Relaxed structures: Fm-3m TbAs(100) on I4/mmm Ba3In2O6(001)

1 cell of TbAs(100) on 1 of Ba3In2O6(001), with [01-1] along [010]; the film is strained by +1.8% and +1.8% in the plane and −0.3% along its normal. The learned potential PET-MAD placed the film on the substrate, for up to three pairs of terminations. DFT then relaxed up to 6 Å on each side of the interface, with the rest of the substrate held and the rest of the film rigid, and the same atoms of each slab alone.

The interface (4 As, 9 Ba, 6 In, 18 O and 4 Tb atoms), relaxed in r2SCAN+rVV10:
41
Lattice="4.1927 0 0 0 4.1927 0 0 0 56" pbc="T T F"
O 2.092 2.101 7.349
Ba 0.002 4.19 7.67
In 2.096 2.098 9.408
O 2.096 0.001 9.809
O 4.192 2.096 9.806
Ba 4.192 4.191 11.617
O 2.096 0 13.431
O 0 2.096 13.431
In 2.096 2.096 13.825
Ba 0 0 15.569
O 2.096 2.096 15.907
O 0 0 18.115
Ba 2.096 2.096 18.453
In 0 0 20.197
O 2.096 0 20.591
O 0 2.096 20.591
Ba 2.096 2.096 22.397
O 2.096 0 24.203
O 0 2.096 24.203
In 0 0 24.597
Ba 2.096 2.096 26.342
O 0 0 26.679
O 2.096 2.096 28.887
Ba 0 0 29.225
In 2.096 2.096 30.969
O 2.096 0 31.364
O 0 2.096 31.364
Ba 4.192 0 33.123
O 2.095 0.001 35.006
O 4.191 2.096 35.006
In 2.095 2.097 35.363
Ba 4.192 0 36.934
O 2.093 2.098 37.504
Tb 2.093 2.098 39.758
As 4.189 0.002 40.003
Tb 4.189 0.002 42.839
As 2.093 2.099 42.846
As 4.188 0.002 45.73
Tb 2.095 2.099 45.76
Tb 4.188 0.005 48.536
As 2.094 2.099 48.673

The strained slab of Fm-3m TbAs(100) alone (4 As and 4 Tb atoms), relaxed in r2SCAN+rVV10:
8
Lattice="4.1927 0 0 0 4.1927 0 0 0 22.4" pbc="T T F"
As 4.187 0.005 6.828
Tb 2.089 2.103 6.97
Tb 4.187 0.004 9.739
As 2.089 2.101 9.779
As 4.187 0.001 12.629
Tb 2.094 2.099 12.659
Tb 4.187 0.004 15.435
As 2.093 2.099 15.572
